Relaxed surfaces of W3Cr5 (Amm2)

Miller indices refer to the conventional cell with roughly a = 5.9 Å, b = 8.4 Å, c = 8.4 Å. A slab's termination, or an adsorbate's site, needn't be the most stable one. Unless it was free, the lattice is the bulk crystal's, which may come from another functional.

A (001) slab (30 Cr and 18 W atoms), relaxed in PBEsol with the first 16 atoms held:
48
Lattice="5.9284 0 0 0 8.3776 0 0 0 25.3163" pbc="T T F"
W 1.517 0 11.58
W 4.412 0 11.58
Cr 2.964 2.134 11.596
W 0 2.156 11.563
Cr 1.523 4.189 11.591
Cr 4.406 4.189 11.591
W 0 6.221 11.563
Cr 2.964 6.243 11.596
W 0 4.189 13.627
Cr 2.964 4.189 13.625
Cr 0 0 13.696
Cr 1.517 2.097 13.674
Cr 4.411 2.097 13.674
Cr 1.517 6.281 13.674
Cr 4.411 6.281 13.674
W 2.964 0 13.753
W 0 2.032 7.408
W 1.503 4.189 7.363
W 4.426 4.189 7.363
W 0 6.345 7.408
Cr 1.588 0 7.54
Cr 4.341 0 7.54
Cr 2.964 2.049 7.596
Cr 2.964 6.329 7.596
W 0 0 9.432
Cr 2.964 0 9.45
Cr 1.502 2.117 9.466
Cr 4.427 2.117 9.466
Cr 0 4.189 9.452
W 2.964 4.189 9.544
Cr 1.502 6.26 9.466
Cr 4.427 6.26 9.466
Cr 1.512 0 15.786
Cr 4.416 0 15.786
W 0 2.017 15.761
Cr 2.964 2.048 15.814
W 1.518 4.189 15.792
W 4.411 4.189 15.792
Cr 2.964 6.33 15.814
W 0 6.36 15.761
Cr 2.964 0 17.716
Cr 1.54 2.032 17.723
Cr 4.389 2.032 17.723
Cr 1.54 6.346 17.723
Cr 4.389 6.346 17.723
Cr 0 4.189 17.783
W 0 0 17.872
W 2.964 4.189 17.926

A (001) slab (30 Cr and 18 W atoms), relaxed in PBEsol with the first 16 atoms held:
48
Lattice="5.9284 0 0 0 8.3776 0 0 0 25.2913" pbc="T T F"
Cr 0 0 11.635
Cr 1.517 2.097 11.613
Cr 4.411 2.097 11.613
W 0 4.189 11.565
Cr 2.964 4.189 11.563
Cr 1.517 6.281 11.613
Cr 4.411 6.281 11.613
W 2.964 0 11.691
Cr 1.523 0 13.722
Cr 4.406 0 13.722
W 0 2.033 13.695
Cr 2.964 2.055 13.728
W 1.517 4.189 13.712
W 4.412 4.189 13.712
W 0 6.345 13.695
Cr 2.964 6.323 13.728
W 0 0 7.371
Cr 2.964 0 7.489
W 2.964 4.189 7.454
Cr 1.516 2.131 7.563
Cr 4.412 2.131 7.563
Cr 0 4.189 7.55
Cr 1.516 6.247 7.563
Cr 4.412 6.247 7.563
W 1.51 0 9.503
W 4.419 0 9.503
W 0 2.154 9.512
Cr 2.964 2.151 9.497
Cr 1.534 4.189 9.515
Cr 4.395 4.189 9.515
W 0 6.223 9.512
Cr 2.964 6.226 9.497
W 0 0 15.805
Cr 2.964 0 15.756
Cr 1.509 2.065 15.823
Cr 4.42 2.065 15.823
Cr 1.509 6.312 15.823
Cr 4.42 6.312 15.823
Cr 0 4.189 15.866
W 2.964 4.189 15.851
Cr 2.964 2.097 17.697
Cr 2.964 6.281 17.697
Cr 1.48 4.189 17.758
Cr 4.449 4.189 17.758
W 1.538 0 17.934
W 4.391 0 17.934
W 0 2.157 17.867
W 0 6.22 17.867

A (111) slab (30 Cr and 18 W atoms), relaxed in PBEsol with the first 16 atoms held:
48
Lattice="5.927 0 0 0.0064 8.3831 0 0 0 25.2826" pbc="T T F"
W 0.001 0 11.576
W 2.897 0.015 11.562
Cr 1.441 2.095 11.635
Cr 4.415 2.096 11.626
W 2.878 4.129 11.639
Cr 5.912 4.139 11.629
Cr 1.452 6.24 11.573
W 4.415 6.238 11.576
Cr 1.445 0.003 13.719
W 4.409 0 13.721
Cr 0.002 2.097 13.671
Cr 2.889 2.083 13.685
Cr 1.441 4.133 13.673
Cr 4.415 4.142 13.672
W 0.024 6.241 13.719
Cr 2.918 6.253 13.706
W 4.427 2.031 7.385
W 0.02 4.214 7.386
W 2.897 4.22 7.382
W 2.905 8.3 7.447
Cr 1.504 2.06 7.573
Cr 4.456 6.31 7.621
Cr 5.904 8.292 7.595
Cr 1.426 6.289 7.654
W 0.002 2.059 9.518
Cr 2.914 2.058 9.454
Cr 1.445 4.187 9.524
W 4.404 4.18 9.504
Cr 0.015 6.265 9.496
Cr 2.899 6.275 9.488
Cr 1.455 8.343 9.488
Cr 4.405 8.356 9.468
Cr 1.444 2.058 15.799
W 4.422 2.053 15.796
W 2.91 4.198 15.756
W 5.92 4.183 15.797
Cr 1.445 6.274 15.81
Cr 4.418 6.272 15.823
W 2.881 8.33 15.817
Cr 5.918 8.349 15.846
Cr 2.905 6.271 17.704
Cr 5.899 6.315 17.7
Cr 2.859 2.085 17.753
Cr 1.468 4.187 17.809
Cr 1.413 8.304 17.751
Cr 4.454 8.286 17.761
W 0.012 2.035 17.903
W 4.389 4.215 17.949

A (011) slab (20 Cr and 12 W atoms), relaxed in PBEsol with the first 16 atoms held:
32
Lattice="5.9284 0 0 0 5.927 0 0 0 25.1661" pbc="T T F"
W 1.517 1.512 10.333
W 4.412 1.512 10.333
Cr 1.517 4.476 10.33
Cr 4.411 4.476 10.33
Cr 0 3.009 11.829
W 0 5.903 11.847
Cr 2.964 0.015 11.855
W 2.964 3.049 11.869
Cr 1.517 1.512 13.297
Cr 4.411 1.512 13.297
Cr 1.523 4.486 13.304
Cr 4.406 4.486 13.304
W 0 3.03 14.723
W 0 5.926 14.743
Cr 2.964 5.925 14.742
Cr 2.964 3.038 14.762
Cr 1.857 1.498 7.521
Cr 4.072 1.498 7.521
Cr 1.724 4.483 7.548
Cr 4.205 4.483 7.548
W 0 3.026 8.721
W 0 5.92 8.727
Cr 2.964 3.069 8.896
Cr 2.964 5.874 8.904
Cr 1.535 4.484 16.165
Cr 4.393 4.484 16.165
W 1.509 1.521 16.348
W 4.419 1.521 16.348
Cr 0 3.178 17.602
Cr 2.964 5.777 17.588
W 2.964 3.311 17.713
W 0 5.593 17.695

A (100) slab (20 Cr and 12 W atoms), relaxed in PBEsol with the first 16 atoms held:
32
Lattice="5.927 0 0 -0.0064 5.927 0 0 0 25.1555" pbc="T T F"
W 3.03 0.021 10.334
W 5.926 0.001 10.334
Cr 3.009 2.915 10.334
W 5.903 2.897 10.334
Cr 1.512 1.447 11.852
Cr 4.486 1.44 11.857
W 1.512 4.41 11.851
Cr 4.476 4.414 11.852
Cr 5.925 0.002 13.298
Cr 0.015 2.889 13.298
W 3.049 2.875 13.298
Cr 3.032 5.909 13.298
Cr 1.512 1.447 14.745
Cr 4.486 1.44 14.74
W 1.512 4.41 14.746
Cr 4.476 4.414 14.745
W 3.013 2.911 7.421
Cr 0.11 2.613 7.527
Cr 3.308 5.814 7.527
Cr 5.749 0.178 7.556
W 1.497 4.425 8.733
Cr 1.547 1.475 8.804
Cr 4.447 4.378 8.804
Cr 4.453 1.472 8.857
Cr 3.029 2.895 16.168
W 0.001 2.896 16.276
W 3.025 5.923 16.276
W 0.009 5.911 16.373
Cr 1.595 1.498 17.634
Cr 4.191 1.735 17.616
Cr 4.425 4.331 17.634
W 1.789 4.133 17.757

A (010) slab (30 Cr and 18 W atoms), relaxed in PBEsol with the first 16 atoms held:
48
Lattice="5.9284 0 0 0 8.3866 0 0 0 25.2737" pbc="T T F"
Cr 0 0.069 11.559
W 2.964 0.126 11.559
Cr 1.523 2.156 11.559
Cr 4.406 2.156 11.559
W 0 4.192 11.559
Cr 2.964 4.191 11.559
W 1.517 6.339 11.559
W 4.412 6.339 11.559
W 0 2.129 13.591
Cr 2.964 2.162 13.613
Cr 1.517 0.047 13.656
Cr 4.411 0.047 13.656
Cr 1.517 4.24 13.651
Cr 4.411 4.24 13.651
W 0 6.322 13.715
Cr 2.964 6.356 13.693
W 1.508 2.14 7.347
W 4.42 2.14 7.347
W 2.964 4.309 7.421
W 0 8.379 7.385
Cr 1.534 6.355 7.521
Cr 4.395 6.355 7.521
Cr 2.964 0.016 7.585
Cr 0 4.257 7.552
Cr 1.514 0.075 9.447
Cr 4.415 0.075 9.447
Cr 1.518 4.217 9.448
Cr 4.41 4.217 9.448
W 0 6.347 9.421
Cr 2.964 6.329 9.419
W 0 2.123 9.499
Cr 2.964 2.171 9.48
W 2.964 4.317 15.732
Cr 2.964 8.383 15.744
W 1.504 2.146 15.761
W 4.424 2.146 15.761
Cr 0 4.295 15.822
Cr 1.511 6.352 15.757
Cr 4.418 6.352 15.757
W 0 8.376 15.764
Cr 1.569 0.01 17.707
Cr 4.359 0.01 17.707
Cr 1.457 4.294 17.692
Cr 4.471 4.294 17.692
Cr 2.964 6.385 17.676
Cr 2.964 2.106 17.754
W 0 6.351 17.838
W 0 2.147 17.896

A (113) slab (50 Cr and 30 W atoms), relaxed in PBEsol with the first 32 atoms held:
80
Lattice="8.3831 0 0 0.0064 10.2631 0 0 0 25.7021" pbc="T T F"
W 2.046 2.547 11.03
Cr 6.29 5.133 11
W 2.05 5.183 11.012
Cr 6.243 7.676 11.029
Cr 6.251 0.001 11.061
Cr 6.287 2.589 11.056
Cr 2.098 7.722 11.07
Cr 2.088 10.232 11.07
Cr 8.334 4.26 12.238
W 8.385 6.844 12.211
Cr 4.136 9.386 12.247
W 4.205 1.662 12.258
W 8.319 1.712 12.321
W 4.192 4.298 12.269
Cr 4.141 6.876 12.257
Cr 0.006 9.428 12.268
Cr 2.046 0.835 13.449
Cr 2.099 8.555 13.42
W 6.243 8.605 13.433
Cr 6.284 0.881 13.491
Cr 2.06 3.423 13.482
Cr 6.274 3.391 13.491
Cr 2.097 6.011 13.477
W 6.239 5.969 13.451
W 4.188 0.003 14.632
Cr 8.327 0.035 14.678
Cr 8.322 2.545 14.668
Cr 4.192 2.587 14.689
W 0.014 5.084 14.679
W 4.128 5.134 14.741
Cr 4.143 7.682 14.658
W 8.384 7.72 14.69
W 0.142 0.063 7.461
W 8.371 5.238 7.543
W 4.059 7.776 7.484
Cr 4.004 2.54 7.578
W 4.162 5.226 7.559
Cr 0.092 7.682 7.629
Cr 4.007 0.1 7.709
Cr 0.08 2.721 7.707
W 6.225 1.763 8.515
W 6.268 9.368 8.505
Cr 2.11 1.804 8.612
Cr 2.048 4.381 8.628
Cr 6.272 6.801 8.64
Cr 2.054 6.866 8.64
Cr 6.298 4.344 8.66
Cr 2.084 9.463 8.679
Cr 4.167 0.806 9.816
W 8.355 0.862 9.832
W 4.201 3.405 9.776
Cr 8.322 3.434 9.804
Cr 8.31 5.937 9.81
Cr 4.209 5.99 9.808
W 8.384 8.501 9.843
W 4.156 8.523 9.888
W 2.052 1.782 15.843
Cr 6.276 1.75 15.868
Cr 2.08 4.325 15.898
Cr 6.253 4.259 15.911
Cr 2.093 6.827 15.918
W 2.046 9.4 15.884
Cr 6.301 9.466 15.914
Cr 6.247 6.848 15.957
Cr 8.353 0.834 17.049
W 0.011 3.408 17.139
Cr 4.133 3.433 17.062
Cr 4.136 5.883 17.092
Cr 8.38 5.94 17.091
W 4.187 8.463 17.116
W 4.16 0.853 17.179
W 8.348 8.47 17.194
Cr 2.109 5.046 18.008
Cr 2.093 7.447 18.042
Cr 6.245 7.517 18.038
Cr 6.358 10.156 17.992
Cr 1.951 0.029 18.099
Cr 2.166 2.618 18.097
W 6.219 2.423 18.173
W 6.232 5.025 18.161

A (101) slab (50 Cr and 30 W atoms), relaxed in PBEsol with the first 32 atoms held:
80
Lattice="8.3776 0 0 0 10.2704 0 0 0 25.6896" pbc="T T F"
Cr 2.097 2.51 11
Cr 6.281 2.51 11
W 2.156 5.11 11.021
W 6.221 5.11 11.021
Cr 2.055 10.218 11.04
Cr 6.323 10.218 11.04
Cr 2.092 7.686 11.058
Cr 6.286 7.686 11.058
Cr 0 0.784 12.214
W 4.189 0.796 12.213
W 4.189 3.425 12.212
Cr 0 8.561 12.211
Cr 0 3.368 12.252
W 0 5.971 12.269
Cr 4.189 5.967 12.28
W 4.189 8.457 12.285
W 2.033 1.686 13.441
W 6.345 1.686 13.441
Cr 2.092 9.356 13.421
Cr 6.286 9.356 13.421
Cr 2.097 4.262 13.479
Cr 6.281 4.262 13.479
Cr 2.134 6.794 13.461
Cr 6.243 6.794 13.461
W 0 0.001 14.632
Cr 4.189 5.137 14.632
W 0 7.642 14.633
Cr 4.189 7.63 14.634
Cr 0 2.542 14.701
W 4.189 2.547 14.69
W 0 5.033 14.705
Cr 4.189 10.214 14.673
W 0 2.468 7.472
W 4.189 4.92 7.524
W 4.189 7.506 7.482
Cr 0 7.618 7.535
W 4.189 10.242 7.469
Cr 0 5.06 7.593
Cr 4.189 2.447 7.733
Cr 0 10.193 7.703
Cr 2.107 0.838 8.624
Cr 6.271 0.838 8.624
Cr 2.108 3.315 8.623
Cr 6.269 3.315 8.623
Cr 2.091 5.855 8.579
Cr 6.287 5.855 8.579
W 2.033 8.518 8.564
W 6.344 8.518 8.564
Cr 4.189 1.728 9.785
W 0 4.223 9.796
Cr 4.189 4.253 9.789
Cr 4.189 6.805 9.771
W 0 6.874 9.788
Cr 0 9.427 9.848
W 4.189 9.399 9.823
W 0 1.638 9.865
Cr 2.111 0.811 15.906
Cr 6.267 0.811 15.906
Cr 2.057 3.359 15.912
Cr 6.321 3.359 15.912
Cr 2.123 5.903 15.867
Cr 6.255 5.903 15.867
W 2.148 8.502 15.863
W 6.23 8.502 15.863
Cr 0 1.772 16.989
Cr 0 4.294 17.029
Cr 4.189 9.411 17.04
W 4.189 4.238 17.134
Cr 0 6.826 17.072
W 4.189 1.656 17.169
W 4.189 6.842 17.159
W 0 9.483 17.171
Cr 2.135 0.117 17.987
Cr 6.243 0.117 17.987
Cr 1.929 2.649 17.974
Cr 6.448 2.649 17.974
Cr 1.966 7.643 18.094
Cr 6.411 7.643 18.094
W 1.966 5.22 18.185
W 6.412 5.22 18.185

A (031) slab (40 Cr and 24 W atoms), relaxed in PBEsol with the first 24 atoms held:
64
Lattice="5.9284 0 0 0 13.2589 0 0 0 25.3317" pbc="T T F"
W 0 1.339 10.732
Cr 2.964 1.377 10.722
Cr 1.517 3.361 11.343
Cr 4.411 3.361 11.343
W 1.517 9.993 11.341
W 4.412 9.993 11.341
W 0 5.356 11.939
Cr 2.964 5.381 11.971
Cr 0 12.001 12.01
W 2.964 12.055 12.027
Cr 1.523 0.723 12.669
Cr 4.406 0.723 12.669
Cr 1.517 7.341 12.663
Cr 4.411 7.341 12.663
W 0 2.654 13.312
Cr 2.964 2.653 13.312
W 0 9.296 13.381
Cr 2.964 9.334 13.371
W 1.517 4.691 13.991
W 4.412 4.691 13.991
Cr 1.517 11.318 13.992
Cr 4.411 11.318 13.992
W 0 0.055 14.589
Cr 2.964 0.079 14.62
Cr 1.647 11.395 7.63
Cr 4.281 11.395 7.63
W 0 13.213 8.037
W 0 6.519 8.234
Cr 2.964 13.172 8.232
Cr 2.964 6.886 8.277
W 1.503 2.017 8.69
W 4.425 2.017 8.69
Cr 1.579 8.498 8.736
Cr 4.35 8.498 8.736
W 2.964 4.099 9.349
W 0 10.602 9.257
Cr 2.964 10.64 9.305
Cr 0 4.021 9.432
Cr 1.516 5.991 10.04
Cr 4.413 5.991 10.04
Cr 1.494 12.653 10.049
Cr 4.435 12.653 10.049
W 0 7.946 10.669
Cr 2.964 7.962 10.727
W 2.964 6.76 14.65
Cr 0 6.698 14.721
Cr 1.513 2.062 15.281
Cr 4.416 2.062 15.281
Cr 1.506 8.685 15.275
Cr 4.422 8.685 15.275
Cr 2.964 4.079 15.948
Cr 2.964 10.652 15.945
W 0 10.655 15.988
W 0 3.987 16.109
Cr 1.46 6.136 16.513
Cr 4.469 6.136 16.513
W 1.516 12.742 16.692
W 4.413 12.742 16.692
Cr 0 1.363 17.066
W 2.964 1.658 17.118
Cr 2.964 8.102 17.138
W 0 8.032 17.281
Cr 1.652 9.857 17.672
Cr 4.277 9.857 17.672

A (013) slab (40 Cr and 24 W atoms), relaxed in PBEsol with the first 26 atoms held:
64
Lattice="5.9284 0 0 0 13.2476 0 0 0 25.3342" pbc="T T F"
Cr 2.964 2.709 10.678
Cr 0 9.296 10.693
W 2.964 9.314 10.747
W 1.517 0.679 11.338
W 4.412 0.679 11.338
Cr 1.517 7.3 11.336
Cr 4.411 7.3 11.336
W 0 5.3 11.953
Cr 2.964 5.3 11.952
W 0 11.876 12.004
Cr 2.964 11.908 12.029
Cr 1.517 3.331 12.661
Cr 4.411 3.331 12.661
Cr 1.523 9.957 12.674
Cr 4.406 9.957 12.674
Cr 0 1.349 13.345
W 0 8.02 13.291
Cr 2.964 8.01 13.329
W 2.964 1.367 13.399
W 1.517 5.98 13.99
W 4.412 5.98 13.99
Cr 1.517 12.601 13.988
Cr 4.411 12.601 13.988
W 0 10.601 14.605
Cr 2.964 10.601 14.603
W 0 3.929 14.656
Cr 1.641 12.519 7.622
Cr 4.287 12.519 7.622
W 0 10.69 8.044
Cr 0 3.763 8.216
W 2.964 4.078 8.205
Cr 2.964 10.743 8.225
Cr 1.509 2.184 8.722
Cr 4.419 2.184 8.722
W 1.498 8.628 8.687
W 4.43 8.628 8.687
Cr 2.964 0.016 9.283
W 0 0.062 9.255
W 0 6.545 9.312
Cr 2.964 6.648 9.491
Cr 1.537 4.685 10.038
Cr 4.391 4.685 10.038
Cr 1.494 11.262 10.041
Cr 4.434 11.262 10.041
W 0 2.721 10.694
Cr 2.964 3.967 14.695
Cr 1.49 2 15.273
Cr 4.438 2 15.273
Cr 1.524 8.615 15.283
Cr 4.405 8.615 15.283
W 0 0.022 15.969
Cr 2.964 0.031 15.956
Cr 0 6.582 15.961
W 2.964 6.674 16.12
Cr 1.529 4.527 16.52
Cr 4.399 4.527 16.52
W 1.537 11.202 16.688
W 4.391 11.202 16.688
Cr 2.964 9.301 17.038
Cr 2.964 2.598 17.126
W 0 8.986 17.093
W 0 2.649 17.289
Cr 1.658 0.819 17.662
Cr 4.27 0.819 17.662

A (211) slab (40 Cr and 24 W atoms), relaxed in PBEsol with the first 28 atoms held:
64
Lattice="5.927 0 0 0.0127 13.2539 0 0 0 25.2815" pbc="T T F"
W 2.878 1.245 10.676
Cr 5.912 1.258 10.67
W 0.03 7.892 10.667
Cr 2.924 7.908 10.659
Cr 1.452 3.269 11.282
W 4.415 3.266 11.284
Cr 1.458 9.927 11.345
W 4.421 9.924 11.346
W 0.007 5.302 11.962
W 2.903 5.32 11.953
Cr 0.014 11.93 11.962
Cr 2.902 11.912 11.97
Cr 1.441 0.606 12.608
Cr 4.415 0.615 12.609
Cr 1.447 7.27 12.68
Cr 4.422 7.274 12.672
W 0.024 2.591 13.318
Cr 2.918 2.607 13.31
W 2.884 9.198 13.328
Cr 5.918 9.211 13.321
Cr 1.458 11.222 13.933
W 4.421 11.219 13.935
Cr 1.452 4.626 13.996
W 4.415 4.623 13.997
W 0.001 0.001 14.613
W 2.897 0.019 14.604
Cr 0.008 6.628 14.613
Cr 2.895 6.611 14.622
Cr 1.404 4.495 7.717
Cr 4.549 4.627 7.695
W 2.921 6.461 8.041
Cr 2.768 0.085 8.216
Cr 5.903 6.413 8.179
W 5.916 13.139 8.184
W 4.362 1.929 8.585
W 4.435 8.501 8.636
Cr 1.42 1.811 8.731
Cr 1.521 8.453 8.808
Cr 0.016 3.906 9.329
Cr 2.881 3.921 9.326
W 0.042 10.59 9.271
W 2.926 10.626 9.271
Cr 1.466 5.902 9.998
Cr 4.403 5.934 9.995
Cr 4.428 12.566 10.044
Cr 1.45 12.544 10.065
Cr 1.465 1.988 15.232
Cr 4.391 1.973 15.24
Cr 1.434 8.594 15.222
Cr 4.447 8.574 15.235
Cr 2.872 10.606 15.888
Cr 5.91 3.945 15.991
W 2.88 3.968 16.005
W 5.934 10.536 16.035
Cr 1.433 6.054 16.455
Cr 1.472 12.635 16.548
W 4.442 5.991 16.634
W 4.381 12.602 16.681
W 2.943 8.192 17.041
Cr 2.898 1.401 17.121
Cr 5.908 1.402 17.114
W 0.08 7.907 17.149
Cr 1.347 3.028 17.681
Cr 4.484 3.006 17.663

A (122) slab (40 Cr and 24 W atoms), relaxed in PBEsol with the first 28 atoms held:
64
Lattice="5.927 0 0 0.0064 13.2557 0 0 0 25.2927" pbc="T T F"
Cr 1.441 2.006 10.673
Cr 4.415 2.004 10.664
Cr 1.452 8.634 10.661
W 4.415 8.632 10.663
W 0.001 0 11.279
W 2.897 0.009 11.261
W 0.024 6.598 11.339
Cr 2.918 6.606 11.323
Cr 1.441 4.584 11.962
Cr 4.415 4.592 11.958
Cr 1.452 11.222 11.955
W 4.415 11.221 11.958
Cr 2.889 2.643 12.621
Cr 0.002 2.652 12.603
W 2.878 9.24 12.684
Cr 5.912 9.246 12.672
Cr 1.445 0.681 13.311
W 4.409 0.679 13.314
Cr 1.441 7.309 13.324
Cr 4.415 7.307 13.315
W 2.897 5.312 13.912
W 5.928 5.303 13.93
W 0.024 11.901 13.99
Cr 2.918 11.909 13.974
Cr 1.445 3.269 14.605
W 4.409 3.268 14.609
Cr 1.441 9.887 14.612
Cr 4.415 9.895 14.608
Cr 5.873 11.688 7.642
W 2.947 11.979 7.561
W 4.487 3.311 8.119
Cr 1.537 3.035 8.169
Cr 1.447 10.075 8.189
Cr 4.443 10.069 8.168
W 0.013 1.277 8.619
W 0.028 8.012 8.62
W 2.902 7.999 8.625
Cr 2.91 1.41 8.705
W 4.456 5.912 9.244
Cr 1.47 12.579 9.322
Cr 4.415 12.576 9.312
Cr 1.494 6.013 9.432
Cr 5.921 3.921 10.019
W 2.896 3.963 10.027
Cr 0.039 10.585 10.034
Cr 2.897 10.606 9.997
Cr 5.918 7.939 15.236
W 2.862 1.271 15.278
Cr 5.926 1.31 15.256
Cr 2.892 7.926 15.253
Cr 1.457 5.926 15.896
Cr 1.46 12.533 15.967
Cr 4.401 12.546 15.966
W 4.366 5.965 16.061
Cr 2.85 3.861 16.481
W 0.015 3.881 16.63
W 2.907 10.523 16.593
W 5.92 10.555 16.62
Cr 1.449 8.461 16.915
W 4.447 8.475 17.092
Cr 1.385 1.806 17.157
Cr 4.45 1.816 17.162
Cr 5.853 0.153 17.62
Cr 2.958 13.227 17.616

A (102) slab (30 Cr and 18 W atoms), relaxed in PBEsol with the first 16 atoms held:
48
Lattice="8.3776 0 0 -4.1888 7.2615 0 0 0 24.1906" pbc="T T F"
Cr 2.097 3.633 10.832
Cr 6.281 3.633 10.832
W 0 7.205 10.793
Cr 4.189 7.194 10.798
Cr 4.189 4.843 11.627
W 2.033 1.192 11.656
W 6.345 1.192 11.656
W 0 4.769 11.732
W 4.189 2.421 12.545
Cr -2.097 5.996 12.503
Cr 2.097 5.996 12.503
Cr 0 2.42 12.557
W 0 0.001 13.34
Cr -2.055 3.593 13.394
Cr 2.055 3.593 13.394
Cr 0 7.222 13.397
Cr 4.189 2.238 7.606
W 0 2.384 7.61
Cr -2.028 6.088 7.772
Cr 2.028 6.088 7.772
W 2.185 3.597 8.305
W 6.192 3.597 8.305
Cr 4.189 0.045 8.389
W 4.189 7.186 8.36
Cr 2.08 1.152 9.025
Cr 6.298 1.152 9.025
W 0 4.843 8.996
Cr 4.189 4.853 9.09
Cr 0 2.395 9.962
W 4.189 2.428 9.951
Cr -2.13 6.007 9.956
Cr 2.13 6.007 9.956
Cr 2.089 1.202 14.244
Cr 6.289 1.202 14.244
Cr 0 4.783 14.203
W 4.189 4.792 14.18
Cr 0 2.414 15.107
W 4.189 2.351 15.244
W -2.047 6.024 15.173
W 2.047 6.024 15.173
Cr -2.029 3.567 15.742
Cr 2.029 3.567 15.742
Cr 0 7.202 15.785
W 0 0.031 15.949
Cr 2.142 1.274 16.419
Cr 6.235 1.274 16.419
Cr 4.189 4.691 16.508
W 0 4.728 16.557

A (120) slab (30 Cr and 18 W atoms), relaxed in PBEsol with the first 20 atoms held:
48
Lattice="8.3831 0 0 4.188 7.262 0 0 0 24.999" pbc="T T F"
Cr 6.287 1.142 10.833
Cr 2.142 1.183 10.787
W 4.189 4.784 10.829
Cr 8.43 4.815 10.791
W 8.366 2.374 11.614
W 4.252 2.311 11.665
W 6.33 6.041 11.715
Cr 10.474 6.053 11.665
W 2.142 3.601 12.5
Cr 6.284 3.576 12.542
Cr 4.184 7.205 12.538
Cr 8.437 7.226 12.496
Cr 6.297 1.141 13.343
Cr 2.128 1.149 13.375
Cr 4.24 4.795 13.408
W 8.378 4.841 13.375
Cr 4.237 2.394 14.212
Cr 10.52 6.023 14.208
W 8.379 2.362 14.25
Cr 6.283 5.982 14.254
Cr 0.159 0.113 7.645
W 4.114 0.085 7.644
Cr 2.122 3.341 7.757
W 4.138 4.767 8.276
W 8.485 4.752 8.343
W 6.332 1.221 8.353
Cr 2.09 1.218 8.502
W 6.323 5.982 9.044
Cr 4.235 2.388 9.136
Cr 8.362 2.425 9.14
Cr 10.475 6.01 9.109
Cr 6.326 3.554 9.847
Cr 2.107 3.534 9.906
Cr 8.419 7.238 9.97
W 12.567 7.261 9.973
Cr 6.259 3.612 15.07
W 8.37 7.22 15.137
W 2.154 3.604 15.19
W 4.258 7.163 15.172
Cr 2.129 1.152 15.783
Cr 4.258 4.792 15.793
W 6.322 1.181 15.935
Cr 8.385 4.805 15.853
Cr 10.497 5.947 16.439
Cr 6.322 5.97 16.487
W 4.129 2.402 16.649
Cr 8.375 2.509 16.615
Cr 6.307 3.683 17.163
